Relaxed point defects in RuMg2Cl6 (C2/m)

Each is one defect in a periodic cell, named by the atoms that it adds and removes. Nearby atoms may have rearranged, and its site needn't be the most stable one. Unless it was free, the lattice is the bulk crystal's, which may come from another functional.

One Ru vacancy (Cl42Mg14Ru6, net moment 2 μB), relaxed in r2SCAN:
62
Lattice="0 -10.7464 0 10.3486 0 6.0589 -1.025 16.1196 12.0944" pbc="T T T"
Cl 1.155 -5.372 1.242
Cl 1.13 -8.848 1.438
Cl 1.131 -1.897 1.438
Cl 6.259 -7.086 4.729
Cl 3.056 -5.372 4.683
Cl 6.259 -3.659 4.729
Cl 0.053 -3.65 4.675
Cl 3.166 -1.728 4.653
Cl -0.041 0.001 4.66
Cl 6.135 0.001 4.668
Cl 3.166 1.73 4.653
Cl 0.053 3.651 4.675
Mg 4.159 -3.569 6.029
Mg 1.058 -1.79 5.993
Mg 7.413 -1.699 6.047
Ru 4.158 0.001 6.011
Mg 7.413 1.7 6.047
Mg 1.058 1.792 5.993
Mg 4.16 3.571 6.029
Ru 1.055 5.374 6.03
Ru 7.26 -5.372 6.077
Cl 8.238 -7.079 7.433
Cl 8.237 -3.665 7.433
Cl 5.134 -1.731 7.352
Cl 2.157 0.001 7.357
Cl 5.134 1.733 7.352
Cl 2.055 3.633 7.365
Cl 5.247 5.374 7.406
Cl 2.055 7.115 7.365
Cl 8.169 0.001 7.523
Cl 1.213 5.374 10.594
Cl 4.135 0.001 10.711
Cl 1.144 9.041 10.684
Cl 1.144 12.454 10.684
Cl 7.327 -1.74 10.752
Cl 7.327 1.742 10.752
Cl 4.248 3.642 10.766
Cl 7.224 5.374 10.76
Cl 4.248 7.106 10.766
Ru 2.122 10.747 12.041
Ru 8.326 0.001 12.088
Mg 5.222 1.804 12.089
Mg 8.324 3.583 12.124
Mg 1.969 3.675 12.07
Ru 5.224 5.374 12.106
Mg 1.969 7.073 12.07
Mg 8.323 7.165 12.124
Mg -0.996 8.806 12.076
Mg 5.222 8.944 12.089
Mg -0.996 12.689 12.077
Cl 9.329 1.724 13.442
Cl 3.247 5.374 13.449
Cl 3.123 9.034 13.388
Cl 9.329 9.024 13.442
Cl 6.326 10.747 13.434
Cl 3.123 12.461 13.388
Cl 6.216 3.646 13.464
Cl 9.422 5.374 13.457
Cl 6.216 7.103 13.464
Cl 8.251 7.272 16.679
Cl 8.252 14.223 16.679
Cl 8.226 10.748 16.876
